Relaxed structures from a DFT study of Nb at the coincidence interface of Mo(110) with bcc Ta(110)

They can include metastable forms and reference structures, such as a clean host or a free molecule. Learned potentials proposed many of the starting structures, and made any amorphous part.

A periodic cell (Mo54NbTa32), relaxed in r2SCAN with the first 17 atoms held:
87
Lattice="8.1857 0 0 -2.7286 7.7175 0 -0.6268 1.2572 22.9193" pbc="T T T"
Ta 3.364 1.287 19.558
Ta 6.138 2.074 19.581
Ta 0.764 3.126 19.567
Ta 3.575 4.18 19.581
Ta -1.836 4.964 19.558
Ta 0.819 6.128 19.581
Ta 3.491 6.987 19.611
Ta -2.021 7.843 19.581
Mo 5.173 5.881 21.932
Mo 1.683 8.348 21.932
Mo 3.439 3.192 22.01
Mo 6.141 3.328 22.01
Mo -0.281 5.822 22.01
Mo 2.494 5.797 21.977
Mo -1.053 8.415 22.01
Mo 4.36 8.436 21.977
Mo 0.693 3.268 22.154
Mo 0.418 0.72 1.308
Mo 3.184 0.692 1.297
Mo 5.889 0.719 1.308
Mo -0.531 3.323 1.3
Mo 2.239 3.29 1.307
Mo 4.956 3.3 1.313
Mo -1.409 5.876 1.311
Mo 1.337 5.853 1.308
Mo 4.059 5.865 1.286
Mo 1.329 2.008 3.515
Mo 4.059 2.009 3.52
Mo 6.785 2.007 3.519
Mo 0.423 4.581 3.516
Mo 3.15 4.579 3.524
Mo 5.871 4.584 3.524
Mo 2.245 7.148 3.519
Mo -0.491 7.151 3.511
Mo 4.965 7.154 3.523
Mo 0.413 0.727 5.75
Mo 3.157 0.73 5.744
Mo -1.404 5.86 5.741
Mo 1.338 5.863 5.748
Mo 5.877 0.723 5.751
Mo -0.493 3.295 5.751
Mo 2.241 3.297 5.752
Mo 4.968 3.294 5.753
Mo 4.059 5.866 5.751
Mo 1.322 2.028 7.98
Mo 4.059 2.009 7.981
Mo 6.784 2.01 7.986
Mo 0.427 4.566 7.98
Mo 3.152 4.577 7.987
Mo 5.876 4.581 7.989
Nb -0.486 7.156 7.971
Mo 2.262 7.152 7.979
Mo 4.952 7.155 7.982
Mo 0.434 0.707 10.201
Mo 3.155 0.731 10.205
Mo 5.884 0.719 10.202
Mo -0.478 3.286 10.196
Mo 2.232 3.299 10.202
Mo 4.974 3.303 10.21
Mo -1.406 5.854 10.204
Mo 1.311 5.874 10.203
Mo 4.044 5.873 10.196
Mo 5.806 4.482 12.442
Ta 6.899 1.95 12.488
Ta 4.122 2.099 12.476
Ta 0.296 4.563 12.518
Ta 3.057 4.668 12.491
Ta 4.999 7.033 12.505
Ta 2.204 7.236 12.547
Ta 1.418 1.999 12.55
Ta -0.495 7.138 12.587
Ta -1.849 5.194 14.94
Ta 3.404 1.091 14.983
Ta 6.066 2.186 15.041
Ta 0.711 3.164 15.04
Ta 3.586 3.972 15.045
Ta 0.913 5.985 14.978
Ta 3.559 6.936 15.024
Ta -2.052 8.055 14.976
Ta 7.551 1.197 17.291
Ta 2.093 2.158 17.297
Ta 4.859 3.116 17.272
Ta -0.578 4.094 17.272
Ta 2.166 5.055 17.298
Ta 4.89 6.023 17.271
Ta -0.595 6.981 17.279
Ta 2.113 7.929 17.284

A periodic cell (Mo54NbTa32), relaxed in r2SCAN with the first 17 atoms held:
87
Lattice="8.1857 0 0 -2.7286 7.7175 0 -0.6268 1.2572 22.9193" pbc="T T T"
Ta 3.364 1.287 19.558
Ta 6.138 2.074 19.581
Ta 0.764 3.126 19.567
Ta 3.575 4.18 19.581
Ta -1.836 4.964 19.558
Ta 0.819 6.128 19.581
Ta 3.491 6.987 19.611
Ta -2.021 7.843 19.581
Mo 5.173 5.881 21.932
Mo 1.683 8.348 21.932
Mo 3.439 3.192 22.01
Mo 6.141 3.328 22.01
Mo -0.281 5.822 22.01
Mo 2.494 5.797 21.977
Mo -1.053 8.415 22.01
Mo 4.36 8.436 21.977
Mo 0.693 3.268 22.154
Mo 0.418 0.72 1.307
Mo 3.184 0.693 1.296
Mo 5.89 0.719 1.307
Mo -0.531 3.322 1.299
Mo 2.238 3.291 1.306
Mo 4.955 3.299 1.315
Mo -1.41 5.875 1.31
Mo 1.337 5.853 1.307
Mo 4.058 5.865 1.285
Mo 1.331 2.006 3.515
Mo 4.059 2.01 3.516
Mo 6.787 2.005 3.518
Mo 0.421 4.582 3.516
Mo 3.147 4.581 3.522
Mo 5.87 4.582 3.52
Mo -0.492 7.15 3.51
Mo 2.242 7.15 3.519
Mo 4.967 7.152 3.523
Mo 0.421 0.721 5.749
Mo 5.878 0.72 5.748
Mo -0.49 3.295 5.748
Mo 2.236 3.297 5.749
Mo 4.968 3.294 5.747
Mo 1.329 5.869 5.747
Mo 4.057 5.869 5.747
Mo 3.151 0.722 5.755
Mo -1.398 5.869 5.754
Mo 1.33 2.007 7.971
Mo 4.05 1.996 7.96
Mo 6.794 2.002 7.974
Mo 0.417 4.585 7.972
Mo 3.139 4.585 7.976
Mo 5.884 4.593 7.967
Mo -0.486 7.156 7.962
Mo 2.237 7.153 7.97
Mo 4.973 7.154 7.973
Mo 0.441 0.698 10.188
Mo 3.147 0.719 10.191
Mo 5.89 0.698 10.192
Mo -0.459 3.282 10.184
Mo 2.21 3.299 10.192
Nb 4.976 3.307 10.204
Mo -1.397 5.867 10.185
Mo 1.299 5.878 10.19
Mo 4.033 5.891 10.184
Ta 6.896 1.936 12.48
Ta 1.415 1.991 12.548
Ta 4.109 2.083 12.507
Mo 5.801 4.475 12.467
Ta 0.285 4.557 12.514
Ta 3.044 4.662 12.484
Ta 4.997 7.021 12.501
Ta 2.196 7.231 12.545
Ta -0.501 7.131 12.582
Ta -1.853 5.187 14.945
Ta 3.401 1.086 14.993
Ta 6.069 2.181 15.042
Ta 0.711 3.16 15.039
Ta 3.582 3.973 15.046
Ta 0.908 5.98 14.976
Ta 3.556 6.934 15.023
Ta -2.056 8.05 14.975
Ta 7.549 1.195 17.29
Ta 2.09 2.158 17.299
Ta 4.859 3.115 17.272
Ta -0.579 4.092 17.273
Ta 2.164 5.054 17.297
Ta 4.889 6.021 17.273
Ta -0.596 6.98 17.28
Ta 2.114 7.926 17.287

A slab (Mo54NbTa32), relaxed in r2SCAN with the first 17 atoms held:
87
Lattice="8.1857 0 0 -2.7286 7.7175 0 0 0 35.09" pbc="T T F"
Ta 0.708 0.125 13.314
Ta 3.364 1.287 13.292
Ta 6.138 2.074 13.314
Ta 0.764 3.126 13.301
Ta 3.575 4.18 13.314
Ta 6.35 4.964 13.292
Ta 0.819 6.128 13.314
Ta 3.491 6.987 13.344
Mo 4.412 0.63 15.666
Mo 1.676 0.697 15.743
Mo 7.089 0.718 15.71
Mo 3.439 3.192 15.743
Mo 6.141 3.328 15.743
Mo -0.281 5.822 15.743
Mo 2.494 5.797 15.71
Mo 5.173 5.881 15.666
Mo 0.693 3.268 15.888
Ta 4.871 0.215 6.508
Ta 7.596 1.195 6.509
Ta 2.141 2.146 6.512
Ta 4.862 3.117 6.508
Ta -0.602 4.087 6.508
Ta 2.13 5.037 6.511
Ta 4.852 6.017 6.505
Ta -0.597 6.976 6.507
Ta 0.762 0.216 8.708
Ta 3.49 1.192 8.712
Ta 6.222 2.143 8.707
Ta 0.769 3.117 8.717
Ta 3.501 4.09 8.711
Ta 6.233 5.041 8.707
Ta 0.776 6.018 8.709
Ta 3.498 6.975 8.706
Ta 4.849 0.234 11.01
Ta 7.581 1.182 11.013
Ta 2.122 2.161 11.031
Ta 4.866 3.118 11.015
Ta -0.585 4.075 11.019
Ta 2.135 5.059 11.021
Ta 4.873 6.005 11.006
Ta -0.598 6.973 11.014
Mo 2.558 1.948 17.946
Mo 3.431 7.12 17.945
Mo -0.208 1.976 17.96
Mo 5.263 1.973 17.959
Mo 1.609 4.548 17.959
Mo -1.163 4.578 17.958
Mo 4.324 4.554 17.968
Mo -2.038 7.133 17.966
Mo 0.709 7.108 17.964
Mo 1.606 0.683 20.171
Mo 4.336 0.689 20.182
Mo 7.065 0.691 20.185
Mo 0.705 3.259 20.179
Mo 3.433 3.268 20.172
Mo 6.157 3.261 20.172
Mo -0.207 5.837 20.175
Mo 2.519 5.836 20.184
Mo 5.243 5.837 20.185
Mo -0.213 1.977 22.406
Mo 2.518 1.975 22.434
Mo 5.249 1.972 22.41
Mo -1.118 4.549 22.414
Mo 4.335 4.545 22.401
Mo 1.607 4.552 22.406
Mo -2.027 7.125 22.4
Mo 0.703 7.12 22.407
Mo 3.428 7.119 22.407
Mo 1.634 0.702 24.633
Mo 7.075 0.704 24.639
Mo 3.419 3.245 24.619
Mo 6.151 3.251 24.638
Mo -0.209 5.84 24.644
Mo 5.244 5.834 24.617
Mo 4.365 0.678 24.654
Mo 0.676 3.277 24.653
Mo 2.5 5.83 24.659
Mo 2.52 1.998 26.718
Mo 5.288 1.945 26.801
Mo -0.245 2.003 26.799
Mo 1.582 4.542 26.799
Mo 4.34 4.543 26.799
Mo -2.05 7.125 26.794
Mo -1.13 4.546 26.889
Nb 0.727 7.105 26.948
Mo 3.477 7.115 26.884
Mo 5.308 5.789 28.589

A slab (Mo54NbTa32), relaxed in r2SCAN with the first 17 atoms held:
87
Lattice="8.1857 0 0 -2.7286 7.7175 0 0 0 35.09" pbc="T T F"
Ta 0.708 0.125 13.314
Ta 3.364 1.287 13.292
Ta 6.138 2.074 13.314
Ta 0.764 3.126 13.301
Ta 3.575 4.18 13.314
Ta 6.35 4.964 13.292
Ta 0.819 6.128 13.314
Ta 3.491 6.987 13.344
Mo 4.412 0.63 15.666
Mo 1.676 0.697 15.743
Mo 7.089 0.718 15.71
Mo 3.439 3.192 15.743
Mo 6.141 3.328 15.743
Mo -0.281 5.822 15.743
Mo 2.494 5.797 15.71
Mo 5.173 5.881 15.666
Mo 0.693 3.268 15.888
Ta 4.871 0.215 6.508
Ta 7.596 1.196 6.509
Ta 2.141 2.146 6.512
Ta 4.862 3.118 6.508
Ta -0.602 4.088 6.508
Ta 2.13 5.037 6.511
Ta 4.853 6.017 6.505
Ta -0.597 6.977 6.507
Ta 0.762 0.216 8.708
Ta 3.49 1.193 8.712
Ta 6.222 2.143 8.707
Ta 0.769 3.117 8.717
Ta 3.502 4.091 8.711
Ta 6.233 5.042 8.707
Ta 0.777 6.018 8.709
Ta 3.498 6.976 8.706
Ta 4.85 0.234 11.01
Ta 7.581 1.182 11.013
Ta 2.122 2.161 11.031
Ta 4.866 3.119 11.015
Ta -0.585 4.076 11.018
Ta 2.135 5.059 11.021
Ta 4.873 6.005 11.005
Ta -0.598 6.973 11.014
Mo 2.558 1.948 17.943
Mo 3.432 7.119 17.943
Mo -0.209 1.977 17.963
Mo 5.264 1.972 17.959
Mo 1.61 4.548 17.959
Mo -1.162 4.578 17.958
Mo 4.326 4.554 17.971
Mo -2.038 7.133 17.966
Mo 0.71 7.107 17.963
Mo 1.607 0.682 20.172
Mo 4.337 0.691 20.177
Mo 7.066 0.692 20.185
Mo 0.707 3.258 20.176
Mo 3.434 3.268 20.172
Mo 6.159 3.261 20.176
Mo -0.207 5.835 20.174
Mo 2.519 5.836 20.185
Mo 5.244 5.837 20.183
Mo -0.212 1.977 22.407
Mo 2.52 1.975 22.434
Mo 5.251 1.974 22.411
Mo -1.118 4.548 22.41
Mo 4.338 4.544 22.4
Mo 1.606 4.55 22.408
Mo -2.025 7.123 22.4
Mo 0.704 7.119 22.41
Mo 3.428 7.121 22.407
Mo 1.626 0.708 24.617
Mo 7.079 0.699 24.639
Mo 3.418 3.239 24.618
Mo 6.146 3.252 24.645
Mo -0.205 5.85 24.647
Mo 2.515 5.818 24.639
Mo 5.252 5.832 24.63
Mo 4.36 0.674 24.652
Mo 0.672 3.281 24.67
Mo 2.524 1.972 26.722
Mo -0.229 1.961 26.791
Mo 5.273 1.956 26.801
Mo 1.619 4.571 26.79
Mo 4.319 4.551 26.817
Mo -2.041 7.139 26.816
Mo 0.724 7.103 26.8
Mo 3.418 7.127 26.885
Nb -1.143 4.563 27.002
Mo 5.057 5.97 28.611

A slab (Mo54NbTa32), relaxed in r2SCAN with the first 17 atoms held:
87
Lattice="8.1857 0 0 -2.7286 7.7175 0 0 0 35.09" pbc="T T F"
Ta 0.708 0.125 13.314
Ta 3.364 1.287 13.292
Ta 6.138 2.074 13.314
Ta 0.764 3.126 13.301
Ta 3.575 4.18 13.314
Ta 6.35 4.964 13.292
Ta 0.819 6.128 13.314
Ta 3.491 6.987 13.344
Mo 4.412 0.63 15.666
Mo 1.676 0.697 15.743
Mo 7.089 0.718 15.71
Mo 3.439 3.192 15.743
Mo 6.141 3.328 15.743
Mo -0.281 5.822 15.743
Mo 2.494 5.797 15.71
Mo 5.173 5.881 15.666
Mo 0.693 3.268 15.888
Ta 4.871 0.215 6.508
Ta 7.597 1.195 6.509
Ta 2.141 2.146 6.512
Ta 4.862 3.117 6.508
Ta -0.602 4.087 6.508
Ta 2.131 5.037 6.511
Ta 4.853 6.017 6.505
Ta -0.596 6.976 6.507
Ta 0.762 0.216 8.708
Ta 3.49 1.192 8.712
Ta 6.222 2.143 8.707
Ta 0.77 3.117 8.717
Ta 3.502 4.09 8.711
Ta 6.234 5.041 8.707
Ta 0.777 6.018 8.709
Ta 3.498 6.975 8.706
Ta 4.85 0.234 11.01
Ta 7.581 1.181 11.013
Ta 2.122 2.16 11.031
Ta 4.867 3.118 11.015
Ta -0.584 4.075 11.019
Ta 2.136 5.059 11.021
Ta 4.873 6.005 11.006
Ta -0.598 6.973 11.014
Mo 2.559 1.949 17.947
Mo 3.43 7.122 17.943
Mo -0.209 1.978 17.962
Mo 5.264 1.974 17.959
Mo 1.609 4.549 17.959
Mo -1.162 4.579 17.954
Mo 4.326 4.555 17.971
Mo -2.038 7.134 17.966
Mo 0.71 7.108 17.963
Mo 1.606 0.687 20.171
Mo 4.337 0.692 20.181
Mo 7.067 0.693 20.185
Mo 0.707 3.259 20.177
Mo 3.431 3.269 20.171
Mo 6.155 3.263 20.178
Mo -0.209 5.839 20.176
Mo 2.52 5.837 20.186
Mo 5.242 5.84 20.179
Mo -0.215 1.981 22.406
Mo 2.521 1.977 22.436
Mo 5.25 1.975 22.404
Mo 4.336 4.545 22.406
Mo -1.12 4.552 22.41
Mo 1.605 4.556 22.406
Mo -2.025 7.128 22.406
Mo 0.705 7.122 22.404
Mo 3.428 7.123 22.409
Mo 1.62 0.707 24.619
Mo 7.073 0.701 24.639
Mo 3.419 3.249 24.619
Mo 6.151 3.259 24.638
Mo -0.207 5.847 24.639
Mo 2.514 5.826 24.639
Mo 5.245 5.839 24.622
Mo 4.354 0.682 24.664
Mo 0.684 3.276 24.664
Mo -0.265 2.002 26.794
Mo 5.302 1.957 26.797
Mo 4.336 4.548 26.804
Mo 1.571 4.595 26.794
Mo -2.028 7.128 26.805
Mo 0.736 7.081 26.796
Nb 2.52 1.978 26.85
Mo -1.148 4.572 26.89
Mo 3.454 7.106 26.893
Mo 5.243 5.841 28.595

A slab (Mo55NbTa32), relaxed in r2SCAN with the first 17 atoms held:
88
Lattice="8.1857 0 0 -2.7286 7.7175 0 0 0 35.09" pbc="T T F"
Ta 0.708 0.125 13.314
Ta 3.364 1.287 13.292
Ta 6.138 2.074 13.314
Ta 0.764 3.126 13.301
Ta 3.575 4.18 13.314
Ta 6.35 4.964 13.292
Ta 0.819 6.128 13.314
Ta 3.491 6.987 13.344
Mo 4.412 0.63 15.666
Mo 1.676 0.697 15.743
Mo 7.089 0.718 15.71
Mo 3.439 3.192 15.743
Mo 6.141 3.328 15.743
Mo -0.281 5.822 15.743
Mo 2.494 5.797 15.71
Mo 5.173 5.881 15.666
Mo 0.693 3.268 15.888
Nb 0.772 3.114 4.711
Ta 4.829 0.247 6.441
Ta 7.59 1.191 6.422
Ta 2.13 5.047 6.424
Ta 4.889 5.991 6.438
Ta 4.861 3.119 6.459
Ta -0.599 6.978 6.458
Ta 2.189 2.113 6.576
Ta -0.652 4.124 6.571
Ta 3.497 6.977 8.646
Ta 0.747 0.204 8.696
Ta 3.493 1.191 8.732
Ta 6.213 2.129 8.695
Ta 3.509 4.109 8.698
Ta 6.227 5.046 8.728
Ta 0.787 6.033 8.698
Ta 0.767 3.119 8.813
Ta 4.862 0.226 11.004
Ta 7.581 1.185 11.011
Ta 2.12 2.162 11.039
Ta 4.865 3.12 11.009
Ta -0.587 4.078 11.026
Ta 2.133 5.057 11.019
Ta 4.859 6.016 10.999
Ta -0.599 6.975 11.008
Mo 2.557 1.947 17.946
Mo 3.43 7.119 17.945
Mo -0.21 1.977 17.963
Mo 5.263 1.972 17.959
Mo 1.608 4.547 17.96
Mo -1.163 4.578 17.957
Mo 4.325 4.553 17.971
Mo -2.038 7.133 17.966
Mo 0.709 7.107 17.963
Mo 1.604 0.683 20.17
Mo 4.337 0.69 20.181
Mo 7.065 0.69 20.184
Mo 0.705 3.257 20.177
Mo 3.432 3.268 20.171
Mo 6.155 3.26 20.177
Mo -0.209 5.836 20.174
Mo 2.518 5.835 20.184
Mo 5.241 5.837 20.184
Mo -0.216 1.977 22.408
Mo 2.519 1.974 22.435
Mo 5.248 1.973 22.406
Mo -1.12 4.548 22.411
Mo 4.335 4.543 22.402
Mo 1.604 4.552 22.408
Mo -2.026 7.123 22.403
Mo 0.702 7.119 22.406
Mo 3.427 7.12 22.41
Mo 1.622 0.709 24.624
Mo 7.074 0.701 24.647
Mo 3.414 3.24 24.624
Mo 6.147 3.252 24.647
Mo -0.206 5.846 24.648
Mo 2.51 5.82 24.647
Mo 5.244 5.835 24.624
Mo 4.36 0.673 24.659
Mo 0.675 3.277 24.659
Mo 2.519 1.974 26.72
Mo 5.278 1.948 26.8
Mo -0.245 2.003 26.797
Mo 4.334 4.542 26.802
Mo 1.573 4.569 26.797
Mo -2.03 7.126 26.803
Mo 0.731 7.099 26.801
Mo -1.141 4.563 26.89
Mo 3.444 7.106 26.892
Mo 5.24 5.837 28.589

A slab (Mo54NbTa32), relaxed in r2SCAN with the first 17 atoms held:
87
Lattice="8.1857 0 0 -2.7286 7.7175 0 0 0 35.09" pbc="T T F"
Ta 0.708 0.125 13.314
Ta 3.364 1.287 13.292
Ta 6.138 2.074 13.314
Ta 0.764 3.126 13.301
Ta 3.575 4.18 13.314
Ta 6.35 4.964 13.292
Ta 0.819 6.128 13.314
Ta 3.491 6.987 13.344
Mo 4.412 0.63 15.666
Mo 1.676 0.697 15.743
Mo 7.089 0.718 15.71
Mo 3.439 3.192 15.743
Mo 6.141 3.328 15.743
Mo -0.281 5.822 15.743
Mo 2.494 5.797 15.71
Mo 5.173 5.881 15.666
Mo 0.693 3.268 15.888
Ta 4.87 0.215 6.508
Ta 7.596 1.195 6.509
Ta 2.141 2.146 6.512
Ta 4.862 3.117 6.508
Ta -0.602 4.087 6.508
Ta 2.13 5.037 6.511
Ta 4.853 6.017 6.505
Ta -0.597 6.976 6.507
Ta 0.762 0.216 8.708
Ta 3.49 1.192 8.712
Ta 6.222 2.143 8.707
Ta 0.769 3.117 8.717
Ta 3.501 4.09 8.711
Ta 6.233 5.041 8.707
Ta 0.776 6.018 8.709
Ta 3.498 6.975 8.706
Ta 4.849 0.234 11.01
Ta 7.581 1.181 11.013
Ta 2.122 2.16 11.031
Ta 4.866 3.118 11.015
Ta -0.585 4.075 11.019
Ta 2.135 5.059 11.021
Ta 4.873 6.005 11.006
Ta -0.598 6.973 11.014
Mo 2.557 1.949 17.947
Mo 3.431 7.121 17.946
Mo -0.21 1.978 17.963
Mo 5.263 1.974 17.959
Mo 1.609 4.549 17.957
Mo -1.163 4.579 17.958
Mo 4.325 4.556 17.971
Mo -2.038 7.134 17.965
Mo 0.71 7.109 17.963
Mo 1.606 0.684 20.169
Mo 4.335 0.694 20.181
Mo 7.066 0.693 20.183
Mo 0.705 3.259 20.18
Mo 3.429 3.272 20.171
Mo 6.154 3.263 20.176
Mo -0.206 5.836 20.174
Mo 2.519 5.839 20.187
Mo 5.243 5.839 20.183
Mo -0.21 1.986 22.4
Mo 2.519 1.981 22.436
Mo 5.24 1.982 22.404
Mo 4.333 4.547 22.403
Mo -1.119 4.551 22.412
Mo 1.604 4.555 22.413
Mo -2.019 7.121 22.399
Mo 0.701 7.121 22.406
Mo 3.422 7.117 22.402
Mo 1.641 0.712 24.632
Mo 3.411 3.249 24.635
Mo 5.25 5.815 24.634
Mo 4.336 0.679 24.666
Nb 7.07 0.699 24.652
Mo 0.675 3.285 24.671
Mo 6.139 3.275 24.656
Mo -0.205 5.847 24.657
Mo 2.503 5.819 24.657
Mo 2.518 1.985 26.738
Mo -0.236 2.026 26.833
Mo 5.269 1.958 26.822
Mo 1.574 4.58 26.812
Mo 4.336 4.553 26.821
Mo -2.022 7.131 26.817
Mo 0.732 7.102 26.823
Mo -1.137 4.564 26.91
Mo 3.424 7.108 26.923
Mo 5.249 5.853 28.602

A slab (Mo54NbTa32), relaxed in r2SCAN with the first 17 atoms held:
87
Lattice="8.1857 0 0 -2.7286 7.7175 0 0 0 35.09" pbc="T T F"
Ta 0.708 0.125 13.314
Ta 3.364 1.287 13.292
Ta 6.138 2.074 13.314
Ta 0.764 3.126 13.301
Ta 3.575 4.18 13.314
Ta 6.35 4.964 13.292
Ta 0.819 6.128 13.314
Ta 3.491 6.987 13.344
Mo 4.412 0.63 15.666
Mo 1.676 0.697 15.743
Mo 7.089 0.718 15.71
Mo 3.439 3.192 15.743
Mo 6.141 3.328 15.743
Mo -0.281 5.822 15.743
Mo 2.494 5.797 15.71
Mo 5.173 5.881 15.666
Mo 0.693 3.268 15.888
Ta 4.871 0.215 6.508
Ta 7.596 1.196 6.509
Ta 2.14 2.146 6.512
Ta 4.862 3.118 6.508
Ta -0.603 4.088 6.508
Ta 2.13 5.037 6.511
Ta 4.853 6.017 6.505
Ta -0.597 6.977 6.507
Ta 0.762 0.216 8.708
Ta 3.49 1.193 8.712
Ta 6.222 2.143 8.707
Ta 0.769 3.117 8.717
Ta 3.501 4.091 8.711
Ta 6.233 5.042 8.707
Ta 0.776 6.018 8.71
Ta 3.498 6.976 8.706
Ta 4.849 0.234 11.01
Ta 7.581 1.182 11.013
Ta 2.122 2.161 11.031
Ta 4.866 3.119 11.015
Ta -0.585 4.076 11.018
Ta 2.135 5.059 11.021
Ta 4.873 6.005 11.005
Ta -0.598 6.973 11.014
Mo 2.556 1.945 17.946
Mo 3.429 7.116 17.945
Mo -0.211 1.974 17.963
Mo 5.261 1.97 17.96
Mo 1.607 4.545 17.96
Mo -1.166 4.576 17.957
Mo 4.324 4.55 17.971
Mo -2.04 7.13 17.965
Mo 0.707 7.105 17.964
Mo 1.602 0.678 20.171
Mo 4.334 0.686 20.178
Mo 7.062 0.687 20.184
Mo 0.703 3.253 20.173
Mo 3.429 3.264 20.171
Mo 6.154 3.255 20.177
Mo -0.211 5.831 20.174
Mo 2.515 5.832 20.184
Mo 5.238 5.833 20.185
Mo -0.218 1.969 22.411
Mo 2.515 1.968 22.432
Mo 5.243 1.97 22.41
Mo -1.121 4.541 22.408
Mo 1.603 4.546 22.411
Mo 4.333 4.539 22.403
Mo -2.031 7.116 22.403
Mo 0.697 7.115 22.409
Mo 3.42 7.117 22.407
Mo 1.617 0.7 24.631
Mo 7.068 0.698 24.641
Mo 3.411 3.236 24.631
Mo 6.146 3.243 24.641
Mo -0.206 5.839 24.642
Mo 2.502 5.814 24.641
Mo 5.24 5.829 24.609
Mo 4.356 0.667 24.664
Mo 0.672 3.271 24.663
Mo 2.514 1.967 26.727
Mo 5.276 1.946 26.807
Mo -0.253 1.992 26.802
Mo 4.326 4.528 26.782
Mo 1.573 4.567 26.802
Mo -2.029 7.126 26.783
Mo 0.722 7.088 26.806
Mo -1.148 4.557 26.879
Mo 3.442 7.099 26.882
Nb 5.23 5.834 28.666

A slab (Mo55NbTa32, net moment 1.5 μB), relaxed in r2SCAN with the first 17 atoms held:
88
Lattice="8.1857 0 0 -2.7286 7.7175 0 0 0 35.09" pbc="T T F"
Ta 0.708 0.125 13.314
Ta 3.364 1.287 13.292
Ta 6.138 2.074 13.314
Ta 0.764 3.126 13.301
Ta 3.575 4.18 13.314
Ta 6.35 4.964 13.292
Ta 0.819 6.128 13.314
Ta 3.491 6.987 13.344
Mo 4.412 0.63 15.666
Mo 1.676 0.697 15.743
Mo 7.089 0.718 15.71
Mo 3.439 3.192 15.743
Mo 6.141 3.328 15.743
Mo -0.281 5.822 15.743
Mo 2.494 5.797 15.71
Mo 5.173 5.881 15.666
Mo 0.693 3.268 15.888
Nb 0.77 3.114 4.642
Ta 4.835 0.241 6.445
Ta 7.592 1.192 6.424
Ta 2.129 5.044 6.426
Ta 4.884 5.994 6.443
Ta 4.861 3.119 6.46
Ta -0.599 6.978 6.458
Ta 2.177 2.122 6.575
Ta -0.64 4.115 6.57
Ta 3.497 6.977 8.648
Ta 0.752 0.207 8.696
Ta 3.502 1.184 8.736
Ta 6.214 2.134 8.695
Ta 3.507 4.103 8.698
Ta 6.218 5.052 8.731
Ta 0.782 6.029 8.697
Ta 0.767 3.119 8.802
Ta 4.86 0.228 11.002
Ta 7.582 1.185 11.01
Ta 2.121 2.161 11.038
Ta 4.865 3.119 11.009
Ta -0.587 4.078 11.025
Ta 2.133 5.057 11.018
Ta 4.861 6.014 10.997
Ta -0.599 6.975 11.008
Mo 2.553 1.945 17.946
Mo 3.426 7.117 17.946
Mo -0.214 1.974 17.963
Mo 5.259 1.97 17.959
Mo 1.604 4.545 17.96
Mo -1.167 4.575 17.957
Mo 4.321 4.55 17.971
Mo -2.042 7.13 17.966
Mo 0.705 7.104 17.963
Mo 1.598 0.679 20.17
Mo 4.33 0.686 20.181
Mo 7.059 0.687 20.184
Mo 0.699 3.254 20.177
Mo 3.425 3.264 20.17
Mo 6.149 3.256 20.177
Mo -0.216 5.832 20.174
Mo 2.512 5.831 20.184
Mo 5.235 5.833 20.184
Mo -0.225 1.973 22.408
Mo 2.511 1.97 22.435
Mo 5.24 1.968 22.406
Mo -1.129 4.544 22.411
Mo 1.595 4.548 22.408
Mo 4.326 4.539 22.402
Mo -2.035 7.119 22.402
Mo 0.694 7.115 22.406
Mo 3.418 7.116 22.41
Mo 1.613 0.705 24.624
Mo 7.064 0.696 24.647
Mo 3.404 3.236 24.624
Mo 6.138 3.248 24.646
Mo -0.215 5.842 24.648
Mo 2.5 5.815 24.647
Mo 5.234 5.83 24.623
Mo 4.35 0.668 24.659
Mo 0.666 3.273 24.659
Mo 2.508 1.969 26.72
Mo 5.267 1.943 26.8
Mo -0.255 1.998 26.797
Mo 4.324 4.538 26.803
Mo 1.563 4.564 26.797
Mo -2.041 7.12 26.803
Mo 0.721 7.094 26.801
Mo -1.152 4.559 26.889
Mo 3.434 7.102 26.892
Mo 5.227 5.834 28.589
